Relaxed structures from a DFT study of C at the Σ7 (321)[-111] symmetric tilt grain boundary in bcc Mo

They can include metastable forms and reference structures, such as a clean host or a free molecule. Learned potentials proposed many of the starting structures, and made any amorphous part.

A periodic cell (CMo150), relaxed in r2SCAN with the first 20 atoms held:
151
Lattice="7.2764 6.8065 0 -6.3669 6.8065 0 0 0 25.7458" pbc="T T T"
Mo -0.894 1.156 0.536
Mo -4.533 7.961 0.536
Mo -1.804 7.962 0.536
Mo 0.925 7.962 0.536
Mo 3.654 7.962 0.536
Mo -1.869 3.673 0.943
Mo 0.859 3.672 0.943
Mo 3.588 3.673 0.943
Mo -0.05 10.479 0.943
Mo 2.678 10.479 0.943
Mo 0.036 1.312 23.963
Mo -3.602 8.119 23.963
Mo -0.873 8.119 23.963
Mo 1.855 8.119 23.963
Mo 4.584 8.119 23.963
Mo -2.767 5.698 24.999
Mo -0.039 5.698 24.999
Mo 2.69 5.698 24.999
Mo 5.419 5.698 24.999
Mo 1.78 12.504 24.999
Mo -5.476 5.997 2.038
Mo -2.747 5.997 2.035
Mo -0.019 5.997 2.036
Mo 2.71 5.997 2.036
Mo 5.439 5.997 2.036
Mo -0.023 1.684 2.89
Mo -3.659 8.491 2.888
Mo -0.931 8.49 2.89
Mo 1.796 8.49 2.891
Mo 4.523 8.49 2.891
Mo -3.652 4.069 3.624
Mo -0.924 4.07 3.625
Mo 1.804 4.07 3.625
Mo -1.834 10.876 3.625
Mo 0.895 10.876 3.626
Mo -4.581 6.502 4.523
Mo -1.852 6.502 4.524
Mo 0.877 6.502 4.525
Mo 3.604 6.504 4.526
Mo 6.331 6.503 4.527
Mo -1.854 2.137 5.36
Mo 0.877 2.137 5.356
Mo -2.759 8.944 5.356
Mo -0.032 8.944 5.359
Mo 2.694 8.943 5.361
Mo -2.752 4.554 6.176
Mo -0.025 4.554 6.177
Mo 2.702 4.557 6.175
Mo -0.937 11.361 6.174
Mo 1.796 11.36 6.173
Mo -0.03 0.189 7.026
Mo -3.663 6.993 7.025
Mo -0.931 6.994 7.027
Mo 1.789 6.996 7.035
Mo 4.512 6.997 7.034
Mo -0.942 2.618 7.89
Mo 1.792 2.617 7.888
Mo -1.846 9.42 7.89
Mo 0.876 9.421 7.9
Mo 3.604 9.422 7.9
Mo -4.572 5.021 8.676
Mo -1.841 5.026 8.685
Mo 0.882 5.034 8.686
Mo 3.607 5.032 8.683
Mo -0.031 11.829 8.667
Mo -5.483 7.483 9.507
Mo -2.726 7.477 9.514
Mo 5.428 7.501 9.541
Mo -0.022 7.489 9.553
Mo 2.699 7.498 9.556
Mo -2.738 3.049 10.501
Mo -0.019 3.063 10.48
Mo 2.718 3.088 10.454
Mo -0.93 9.879 10.502
Mo 1.796 9.877 10.514
Mo 0.83 12.293 11.044
Mo -3.691 5.458 11.071
Mo -0.965 5.458 11.1
Mo 1.748 5.471 11.097
Mo 4.482 5.49 11.07
Mo -4.517 7.887 11.927
Mo -0.862 1.11 12.115
Mo -1.818 7.932 12.094
Mo 0.908 7.926 12.109
Mo 3.666 7.921 12.111
Mo 5.376 5.642 13.393
Mo -2.8 5.725 13.389
Mo 2.682 5.709 13.413
Mo -0.075 5.772 13.433
Mo 1.714 12.385 13.358
Mo 0.808 3.296 13.687
Mo -2.733 9.98 13.739
Mo -1.866 3.22 13.766
Mo -0.027 9.922 13.828
Mo 2.73 9.946 13.816
Mo -4.852 7.78 14.496
Mo 3.598 7.647 14.925
Mo 6.248 7.639 14.878
Mo 0.906 7.655 14.937
Mo -1.888 7.636 14.955
Mo 0.864 11.942 15.75
Mo 1.804 5.136 15.763
Mo 4.514 5.11 15.77
Mo -3.671 5.212 15.761
Mo -0.918 5.152 15.784
C -3.713 7.379 16.067
Mo 2.693 2.708 16.475
Mo -0.045 2.762 16.457
Mo -0.92 9.559 16.525
Mo 1.806 9.583 16.512
Mo 4.517 9.576 16.508
Mo -5.429 7.132 17.358
Mo 0.058 7.119 17.433
Mo 2.746 7.117 17.417
Mo 5.453 7.119 17.404
Mo -2.555 7.071 17.647
Mo 0.936 4.654 18.244
Mo 3.646 4.671 18.249
Mo 0.016 11.498 18.246
Mo -1.79 4.633 18.266
Mo 2.735 11.485 18.262
Mo -0.898 2.236 19.054
Mo 1.827 2.246 19.072
Mo -1.792 9.09 19.103
Mo 0.925 9.067 19.076
Mo 3.642 9.057 19.068
Mo 1.84 6.609 19.936
Mo 4.561 6.615 19.924
Mo 0.915 13.424 19.92
Mo -3.636 6.605 19.968
Mo -0.85 6.595 19.984
Mo -2.711 4.175 20.803
Mo 0.023 4.172 20.8
Mo 2.742 4.183 20.8
Mo -0.893 10.999 20.796
Mo 1.829 10.987 20.8
Mo 0.912 1.768 21.577
Mo -2.719 8.579 21.587
Mo 0.012 8.578 21.585
Mo 2.737 8.578 21.577
Mo 5.465 8.572 21.571
Mo -4.553 6.104 22.446
Mo -1.815 6.101 22.449
Mo 3.642 6.104 22.44
Mo 6.367 6.103 22.441
Mo 0.922 6.099 22.456
Mo -0.915 3.725 23.413
Mo 1.813 3.724 23.412
Mo -1.826 10.535 23.414
Mo 0.902 10.535 23.41
Mo 3.632 10.53 23.412

A periodic cell (CMo150), relaxed in r2SCAN with the first 20 atoms held:
151
Lattice="7.2764 6.8065 0 -6.3669 6.8065 0 0 0 25.7458" pbc="T T T"
Mo -0.894 1.156 0.536
Mo -4.533 7.961 0.536
Mo -1.804 7.962 0.536
Mo 0.925 7.962 0.536
Mo 3.654 7.962 0.536
Mo -1.869 3.673 0.943
Mo 0.859 3.672 0.943
Mo 3.588 3.673 0.943
Mo -0.05 10.479 0.943
Mo 2.678 10.479 0.943
Mo 0.036 1.312 23.963
Mo -3.602 8.119 23.963
Mo -0.873 8.119 23.963
Mo 1.855 8.119 23.963
Mo 4.584 8.119 23.963
Mo -2.767 5.698 24.999
Mo -0.039 5.698 24.999
Mo 2.69 5.698 24.999
Mo 5.419 5.698 24.999
Mo 1.78 12.504 24.999
Mo -5.478 5.991 2.039
Mo -2.749 5.992 2.037
Mo -0.02 5.994 2.04
Mo 2.712 5.992 2.039
Mo 5.438 5.992 2.041
Mo -0.026 1.676 2.896
Mo -3.665 8.484 2.889
Mo -0.935 8.482 2.891
Mo 1.799 8.48 2.894
Mo 4.525 8.481 2.896
Mo -3.653 4.057 3.63
Mo -0.926 4.059 3.627
Mo 1.801 4.064 3.63
Mo -1.838 10.869 3.632
Mo 0.894 10.867 3.63
Mo -4.59 6.487 4.527
Mo -1.858 6.486 4.523
Mo 0.878 6.49 4.526
Mo 3.601 6.491 4.54
Mo 6.327 6.493 4.537
Mo -0.031 8.933 5.349
Mo -1.856 2.119 5.375
Mo 0.87 2.125 5.365
Mo -2.772 8.933 5.351
Mo 2.699 8.926 5.367
Mo -2.755 4.532 6.181
Mo -0.026 4.539 6.186
Mo 2.689 4.548 6.193
Mo 1.798 11.345 6.179
Mo -0.942 11.35 6.189
Mo -0.035 0.164 7.044
Mo -3.674 6.968 7.026
Mo -0.948 6.969 7
Mo 1.788 6.98 7.048
Mo 4.51 6.976 7.067
Mo -1.865 9.425 7.837
Mo -0.939 2.599 7.915
Mo 1.777 2.584 7.884
Mo 0.901 9.426 7.882
Mo 3.617 9.394 7.921
Mo -4.564 4.997 8.702
Mo -1.842 4.998 8.693
Mo 0.904 5.024 8.74
Mo 3.628 4.98 8.734
Mo -0.02 11.813 8.701
Mo -0.163 7.63 9.429
Mo -5.481 7.441 9.549
Mo -2.768 7.431 9.531
Mo 2.692 7.41 9.624
Mo 5.447 7.457 9.573
Mo 2.792 2.903 10.392
Mo -0.025 3.01 10.525
Mo -2.732 3.052 10.525
C 0.989 6.382 10.457
Mo -0.896 9.871 10.537
Mo 1.817 9.85 10.523
Mo -3.676 5.445 11.104
Mo 4.531 5.424 11.146
Mo -0.895 5.465 11.103
Mo 0.882 12.255 11.112
Mo 1.928 4.952 11.432
Mo -0.867 1.102 12.129
Mo 0.978 7.839 12.067
Mo -4.508 7.901 12.111
Mo -1.803 7.911 12.127
Mo 3.723 7.926 12.143
Mo -2.731 5.705 13.419
Mo 1.824 12.515 13.432
Mo -0.034 5.686 13.477
Mo 5.465 5.732 13.454
Mo 2.754 5.831 13.537
Mo -2.66 9.998 13.713
Mo -1.775 3.173 13.799
Mo 0.954 3.208 13.83
Mo 0.041 9.996 13.755
Mo 2.772 9.979 13.772
Mo -4.517 7.674 14.921
Mo -1.801 7.666 14.927
Mo 0.91 7.686 14.909
Mo 6.405 7.672 14.939
Mo 3.687 7.706 14.968
Mo -3.614 5.156 15.777
Mo -0.89 5.16 15.786
Mo 1.841 5.155 15.808
Mo 4.58 5.153 15.794
Mo 0.938 11.959 15.783
Mo 0.019 2.773 16.522
Mo 2.744 2.77 16.522
Mo -0.904 9.581 16.507
Mo 1.825 9.584 16.512
Mo 4.562 9.585 16.525
Mo -5.422 7.135 17.421
Mo -2.697 7.138 17.421
Mo 0.029 7.139 17.423
Mo 2.754 7.138 17.428
Mo 5.496 7.135 17.431
Mo -1.797 4.693 18.262
Mo 0.93 4.689 18.264
Mo 3.666 4.69 18.259
Mo 0.03 11.497 18.256
Mo 2.756 11.499 18.255
Mo -0.892 2.268 19.075
Mo 1.839 2.267 19.073
Mo -1.801 9.076 19.073
Mo 0.924 9.075 19.07
Mo 3.653 9.075 19.074
Mo -3.619 6.629 19.93
Mo -0.891 6.628 19.93
Mo 1.838 6.628 19.933
Mo 4.568 6.627 19.933
Mo 0.931 13.433 19.932
Mo -2.709 4.193 20.797
Mo 0.021 4.192 20.799
Mo 2.749 4.193 20.799
Mo -0.889 11 20.798
Mo 1.839 11 20.798
Mo 0.92 1.782 21.58
Mo -2.719 8.588 21.578
Mo 0.009 8.588 21.579
Mo 2.737 8.588 21.578
Mo 5.467 8.588 21.578
Mo -4.543 6.112 22.439
Mo -1.815 6.111 22.439
Mo 0.914 6.113 22.439
Mo 3.643 6.111 22.439
Mo 6.372 6.112 22.439
Mo -0.915 3.732 23.409
Mo 1.814 3.731 23.41
Mo -1.824 10.537 23.411
Mo 0.904 10.537 23.409
Mo 3.633 10.537 23.411

A periodic cell (CMo150), relaxed in r2SCAN with the first 20 atoms held:
151
Lattice="7.2764 6.8065 0 -6.3669 6.8065 0 0 0 25.7458" pbc="T T T"
Mo -0.894 1.156 0.536
Mo -4.533 7.961 0.536
Mo -1.804 7.962 0.536
Mo 0.925 7.962 0.536
Mo 3.654 7.962 0.536
Mo -1.869 3.673 0.943
Mo 0.859 3.672 0.943
Mo 3.588 3.673 0.943
Mo -0.05 10.479 0.943
Mo 2.678 10.479 0.943
Mo 0.036 1.312 23.963
Mo -3.602 8.119 23.963
Mo -0.873 8.119 23.963
Mo 1.855 8.119 23.963
Mo 4.584 8.119 23.963
Mo -2.767 5.698 24.999
Mo -0.039 5.698 24.999
Mo 2.69 5.698 24.999
Mo 5.419 5.698 24.999
Mo 1.78 12.504 24.999
Mo -5.481 6.005 2.041
Mo -2.751 6.005 2.04
Mo -0.023 6.007 2.042
Mo 2.706 6.007 2.041
Mo 5.434 6.006 2.042
Mo -0.029 1.699 2.893
Mo -3.667 8.505 2.892
Mo -0.938 8.504 2.892
Mo 1.791 8.505 2.892
Mo 4.519 8.505 2.893
Mo -3.658 4.084 3.629
Mo -0.93 4.085 3.63
Mo 1.799 4.084 3.629
Mo -1.84 10.891 3.63
Mo 0.889 10.89 3.631
Mo -4.59 6.522 4.528
Mo -1.862 6.523 4.529
Mo 0.868 6.522 4.53
Mo 3.595 6.523 4.53
Mo 6.323 6.523 4.529
Mo -1.863 2.16 5.367
Mo 0.866 2.16 5.367
Mo -2.771 8.967 5.366
Mo -0.042 8.966 5.367
Mo 2.686 8.966 5.368
Mo -2.763 4.58 6.179
Mo -0.035 4.58 6.181
Mo 2.695 4.581 6.179
Mo -0.945 11.386 6.178
Mo 1.784 11.384 6.177
Mo -0.042 0.221 7.037
Mo -3.677 7.025 7.035
Mo -0.946 7.025 7.036
Mo 1.781 7.026 7.043
Mo 4.506 7.027 7.041
Mo 1.773 2.65 7.91
Mo -0.961 2.654 7.917
Mo -1.862 9.451 7.911
Mo 0.865 9.45 7.917
Mo 3.591 9.456 7.92
Mo -4.588 5.049 8.666
Mo -1.856 5.056 8.676
Mo 0.878 5.055 8.675
Mo 3.604 5.053 8.678
Mo -0.043 11.855 8.666
Mo -5.509 7.535 9.526
Mo -2.762 7.533 9.534
Mo -0.033 7.531 9.554
Mo 2.696 7.531 9.556
Mo 5.413 7.539 9.551
Mo -0.03 3.102 10.548
Mo 2.703 3.095 10.52
Mo -2.753 3.1 10.572
Mo -0.938 9.879 10.551
Mo 1.786 9.896 10.565
Mo -3.713 5.526 11.019
Mo -0.956 5.536 11.042
Mo 0.818 12.317 11.017
Mo 1.762 5.511 11.059
Mo 4.478 5.497 11.06
Mo -4.568 7.875 12.045
Mo -0.918 1.062 12.128
Mo 0.908 7.88 12.138
Mo 3.642 7.88 12.126
Mo -1.856 7.855 12.153
Mo -2.666 5.377 13.307
Mo 1.802 12.265 13.303
Mo 0.015 5.544 13.382
Mo 2.711 5.573 13.39
Mo 5.449 5.589 13.365
Mo -1.74 3.029 13.84
Mo 2.802 9.832 13.83
Mo -2.613 9.912 13.789
Mo 0.077 9.872 13.802
Mo 1.021 3.045 13.874
Mo -4.119 7.331 14.559
Mo 3.7 7.54 14.918
Mo -1.599 7.559 14.895
Mo 1.008 7.552 14.929
Mo 6.504 7.552 14.915
C 1.036 1.685 15.579
Mo -3.571 5.026 15.748
Mo 0.98 11.879 15.723
Mo -0.877 5.112 15.762
Mo 1.873 5.084 15.781
Mo 4.599 5.081 15.757
Mo 2.752 2.676 16.459
Mo -0.855 9.522 16.52
Mo 1.853 9.493 16.524
Mo 4.553 9.486 16.524
Mo -0.114 2.862 16.695
Mo -5.377 7.103 17.333
Mo -2.661 7.072 17.381
Mo 0.063 7.079 17.432
Mo 2.789 7.071 17.422
Mo 5.513 7.076 17.412
Mo 0.054 11.458 18.235
Mo 2.77 11.451 18.241
Mo 3.694 4.643 18.252
Mo -1.81 4.683 18.292
Mo 0.964 4.67 18.284
Mo -1.795 9.035 19.05
Mo -0.897 2.222 19.109
Mo 1.85 2.232 19.071
Mo 0.941 9.034 19.072
Mo 3.662 9.032 19.078
Mo -3.624 6.611 19.914
Mo -0.889 6.603 19.93
Mo 1.857 6.597 19.938
Mo 4.581 6.586 19.931
Mo 0.946 13.399 19.914
Mo -2.71 4.172 20.805
Mo 0.026 4.173 20.807
Mo 2.762 4.163 20.8
Mo -0.878 10.974 20.789
Mo 1.847 10.979 20.79
Mo 0.926 1.757 21.579
Mo -2.713 8.565 21.571
Mo 0.013 8.57 21.574
Mo 2.743 8.563 21.578
Mo 5.473 8.561 21.583
Mo -4.544 6.1 22.435
Mo -1.817 6.101 22.438
Mo 0.917 6.098 22.443
Mo 3.651 6.094 22.441
Mo 6.376 6.095 22.439
Mo -0.912 3.724 23.414
Mo 1.818 3.724 23.412
Mo -1.821 10.528 23.414
Mo 0.907 10.53 23.407
Mo 3.635 10.531 23.412

A periodic cell (CMo149), relaxed in r2SCAN with the first 20 atoms held:
150
Lattice="7.2764 6.8065 0 -6.3669 6.8065 0 0 0 25.7458" pbc="T T T"
Mo -0.894 1.156 0.536
Mo -4.533 7.961 0.536
Mo -1.804 7.962 0.536
Mo 0.925 7.962 0.536
Mo 3.654 7.962 0.536
Mo -1.869 3.673 0.943
Mo 0.859 3.672 0.943
Mo 3.588 3.673 0.943
Mo -0.05 10.479 0.943
Mo 2.678 10.479 0.943
Mo 0.036 1.312 23.963
Mo -3.602 8.119 23.963
Mo -0.873 8.119 23.963
Mo 1.855 8.119 23.963
Mo 4.584 8.119 23.963
Mo -2.767 5.698 24.999
Mo -0.039 5.698 24.999
Mo 2.69 5.698 24.999
Mo 5.419 5.698 24.999
Mo 1.78 12.504 24.999
Mo -5.474 6.008 2.053
Mo -2.745 6.01 2.053
Mo -0.018 6.008 2.051
Mo 2.712 6.008 2.054
Mo 5.438 6.006 2.055
Mo -0.018 1.701 2.904
Mo -3.656 8.508 2.906
Mo -0.927 8.509 2.91
Mo 1.801 8.507 2.909
Mo 4.529 8.509 2.906
Mo -0.915 4.091 3.648
Mo 1.813 4.088 3.643
Mo -3.645 4.091 3.651
Mo -1.827 10.898 3.659
Mo 0.904 10.896 3.652
Mo -4.571 6.53 4.553
Mo -1.843 6.532 4.554
Mo 0.888 6.526 4.557
Mo 3.613 6.529 4.561
Mo 6.342 6.531 4.554
Mo -1.844 2.165 5.391
Mo 0.889 2.177 5.394
Mo -2.748 8.98 5.396
Mo -0.025 8.977 5.4
Mo 2.7 8.975 5.397
Mo -2.739 4.587 6.209
Mo -0.006 4.595 6.211
Mo 2.73 4.597 6.234
Mo -0.921 11.395 6.216
Mo 1.798 11.399 6.219
Mo -0.014 0.228 7.059
Mo -3.647 7.039 7.067
Mo -0.924 7.044 7.076
Mo 1.801 7.04 7.077
Mo 4.533 7.033 7.077
Mo -0.938 2.642 7.946
Mo 1.802 2.651 7.936
Mo 3.622 9.465 7.934
Mo -1.84 9.486 7.984
Mo 0.879 9.467 7.975
Mo -4.559 5.074 8.713
Mo -1.822 5.064 8.713
Mo 0.908 5.055 8.711
Mo 3.649 5.077 8.748
Mo -0.037 11.893 8.732
Mo 2.746 7.53 9.58
Mo 5.444 7.519 9.601
Mo -5.459 7.552 9.566
Mo -2.709 7.564 9.589
Mo -0.01 7.555 9.587
Mo -2.73 3.108 10.549
Mo 0.009 3.126 10.55
Mo 1.819 9.916 10.542
Mo 2.713 3.108 10.615
Mo -1.031 10.139 10.919
Mo -3.687 5.517 11.074
Mo -0.926 5.525 11.076
Mo 1.836 5.543 11.068
Mo 0.827 12.307 11.078
C 3.771 4.468 11.931
Mo -0.897 1.108 12.113
Mo -4.56 7.878 12.117
Mo -1.796 7.87 12.146
Mo 0.932 7.936 12.097
Mo 3.683 7.945 12.115
Mo 5.338 5.478 13.032
Mo -2.727 5.611 13.382
Mo 0.016 5.633 13.385
Mo 2.696 5.72 13.367
Mo 1.806 12.438 13.367
Mo -2.713 9.903 13.685
Mo -1.768 3.12 13.824
Mo 0.943 3.13 13.824
Mo 0.07 9.933 13.793
Mo 2.8 9.913 13.789
Mo 6.374 7.555 14.842
Mo -4.513 7.586 14.887
Mo -1.785 7.572 14.908
Mo 0.934 7.599 14.911
Mo 3.682 7.585 14.882
Mo 4.577 5.094 15.647
Mo -3.622 5.098 15.744
Mo 1.851 5.081 15.742
Mo 0.898 11.915 15.692
Mo -0.886 5.095 15.75
Mo 0.013 2.698 16.482
Mo 2.744 2.707 16.491
Mo -0.913 9.528 16.468
Mo 1.833 9.516 16.486
Mo 4.564 9.513 16.486
Mo -5.434 7.079 17.376
Mo -2.696 7.083 17.39
Mo 0.034 7.079 17.397
Mo 2.768 7.072 17.376
Mo 5.487 7.073 17.366
Mo -1.794 4.637 18.227
Mo 0.937 4.641 18.225
Mo 3.668 4.642 18.215
Mo 2.745 11.449 18.211
Mo 0.016 11.451 18.199
Mo -0.895 2.22 19.04
Mo 1.832 2.222 19.043
Mo -1.803 9.034 19.044
Mo 0.924 9.031 19.037
Mo 3.654 9.026 19.044
Mo -3.623 6.59 19.903
Mo -0.892 6.591 19.907
Mo 1.839 6.588 19.906
Mo 4.567 6.589 19.897
Mo 0.924 13.396 19.9
Mo -2.712 4.164 20.773
Mo 0.018 4.163 20.778
Mo 2.748 4.164 20.773
Mo -0.89 10.971 20.769
Mo 1.834 10.97 20.77
Mo 0.918 1.753 21.56
Mo -2.721 8.563 21.56
Mo 0.009 8.562 21.561
Mo 2.737 8.562 21.559
Mo 5.466 8.559 21.559
Mo -4.545 6.097 22.424
Mo -1.817 6.097 22.427
Mo 0.914 6.097 22.426
Mo 3.642 6.096 22.425
Mo 6.369 6.097 22.423
Mo -0.915 3.724 23.395
Mo 1.814 3.724 23.398
Mo -1.824 10.531 23.395
Mo 0.903 10.531 23.395
Mo 3.631 10.53 23.395

A slab (CMo150), relaxed in r2SCAN with the first 20 atoms held:
151
Lattice="7.2764 6.8065 0 -6.3669 6.8065 0 0 0 37.22" pbc="T T F"
Mo 0.014 1.483 17.141
Mo -3.624 8.29 17.141
Mo -0.895 8.29 17.141
Mo 1.833 8.29 17.141
Mo 4.562 8.29 17.141
Mo -2.746 5.765 18.059
Mo -0.018 5.765 18.059
Mo 2.711 5.765 18.059
Mo 5.44 5.765 18.059
Mo 1.801 12.571 18.059
Mo -0.871 1.008 19.441
Mo -4.51 7.814 19.441
Mo -1.781 7.814 19.441
Mo 0.948 7.814 19.441
Mo 3.676 7.814 19.441
Mo -1.858 3.556 19.504
Mo 0.871 3.555 19.504
Mo 3.599 3.556 19.504
Mo -0.039 10.362 19.504
Mo 2.69 10.362 19.504
Mo 0.219 6.29 6.232
C -0.806 4.645 6.503
Mo -2.695 5.733 6.508
Mo 2.753 5.783 6.492
Mo 5.496 5.759 6.503
Mo 1.81 12.57 6.487
Mo -1.995 3.175 7.249
Mo 0.856 3.453 7.231
Mo -2.747 10.17 7.235
Mo -0.051 10.159 7.234
Mo 2.628 10.171 7.255
Mo -4.544 7.739 7.923
Mo -1.825 7.758 7.922
Mo 3.652 7.7 7.982
Mo 6.39 7.718 7.984
Mo 0.951 7.789 8.037
Mo -3.6 5.309 8.808
Mo -0.881 5.345 8.758
Mo 1.835 5.324 8.797
Mo 4.587 5.309 8.834
Mo 0.951 12.134 8.834
Mo 0.029 2.892 9.625
Mo 2.757 2.887 9.637
Mo -2.699 2.892 9.684
Mo -0.88 9.699 9.663
Mo 1.856 9.718 9.69
Mo -5.42 7.266 10.496
Mo -2.701 7.26 10.475
Mo 0.018 7.262 10.516
Mo 2.76 7.259 10.53
Mo 5.482 7.261 10.515
Mo -1.805 4.83 11.348
Mo 0.91 4.826 11.346
Mo 3.638 4.825 11.363
Mo 0.009 11.637 11.38
Mo 2.744 11.635 11.371
Mo -0.898 2.4 12.196
Mo 1.824 2.401 12.186
Mo -1.816 9.207 12.199
Mo 0.915 9.208 12.211
Mo 3.646 9.204 12.217
Mo -3.629 6.776 13.035
Mo -0.908 6.774 13.029
Mo 1.821 6.771 13.04
Mo 4.554 6.773 13.049
Mo 0.918 13.582 13.04
Mo -2.716 4.344 13.898
Mo 0.01 4.344 13.885
Mo 2.736 4.344 13.888
Mo -0.901 11.152 13.895
Mo 1.831 11.152 13.896
Mo 0.919 1.926 14.703
Mo -2.721 8.732 14.701
Mo 0.007 8.731 14.704
Mo 2.736 8.729 14.708
Mo 5.468 8.732 14.707
Mo -4.547 6.285 15.544
Mo -1.819 6.284 15.541
Mo 0.907 6.281 15.541
Mo 3.637 6.282 15.543
Mo 6.369 6.283 15.546
Mo -0.893 3.863 16.475
Mo 1.832 3.862 16.47
Mo -1.806 10.669 16.473
Mo 0.924 10.669 16.475
Mo 3.654 10.671 16.47
Mo -2.752 5.81 20.867
Mo -0.023 5.811 20.867
Mo 2.706 5.811 20.867
Mo 5.435 5.811 20.866
Mo 1.797 12.617 20.867
Mo 0.003 1.532 21.751
Mo -3.636 8.339 21.751
Mo -0.907 8.339 21.751
Mo 1.822 8.339 21.751
Mo 4.551 8.339 21.751
Mo -3.631 3.908 22.44
Mo -0.903 3.908 22.44
Mo 1.826 3.908 22.439
Mo -1.812 10.714 22.44
Mo 0.916 10.715 22.44
Mo -4.565 6.334 23.366
Mo -1.836 6.334 23.366
Mo 0.893 6.334 23.366
Mo 3.621 6.334 23.366
Mo 6.35 6.334 23.366
Mo -1.834 1.973 24.19
Mo 0.895 1.973 24.189
Mo -2.743 8.779 24.19
Mo -0.014 8.779 24.19
Mo 2.714 8.779 24.19
Mo -2.737 4.388 25.005
Mo -0.008 4.388 25.005
Mo 2.72 4.388 25.005
Mo -0.918 11.194 25.005
Mo 1.811 11.194 25.005
Mo -0.011 0.013 25.859
Mo -3.649 6.82 25.859
Mo -0.92 6.82 25.859
Mo 1.808 6.82 25.859
Mo 4.537 6.82 25.859
Mo -0.899 2.456 26.721
Mo 1.83 2.456 26.721
Mo -1.809 9.262 26.721
Mo 0.92 9.262 26.721
Mo 3.649 9.262 26.721
Mo -4.528 4.881 27.567
Mo -1.799 4.881 27.567
Mo 0.929 4.881 27.567
Mo 3.658 4.881 27.567
Mo 0.02 11.688 27.567
Mo -5.444 7.316 28.401
Mo -2.715 7.316 28.401
Mo 0.013 7.316 28.401
Mo 2.742 7.317 28.401
Mo 5.471 7.316 28.401
Mo -2.739 2.936 29.269
Mo -0.01 2.936 29.269
Mo 2.718 2.936 29.269
Mo -0.92 9.743 29.269
Mo 1.809 9.743 29.269
Mo -3.699 5.361 29.974
Mo -0.971 5.361 29.974
Mo 1.758 5.361 29.974
Mo 4.487 5.361 29.974
Mo 0.849 12.168 29.974
Mo -4.58 7.759 30.718
Mo -1.852 7.76 30.718
Mo 0.877 7.76 30.718
Mo 3.606 7.759 30.718
Mo 6.334 7.76 30.718
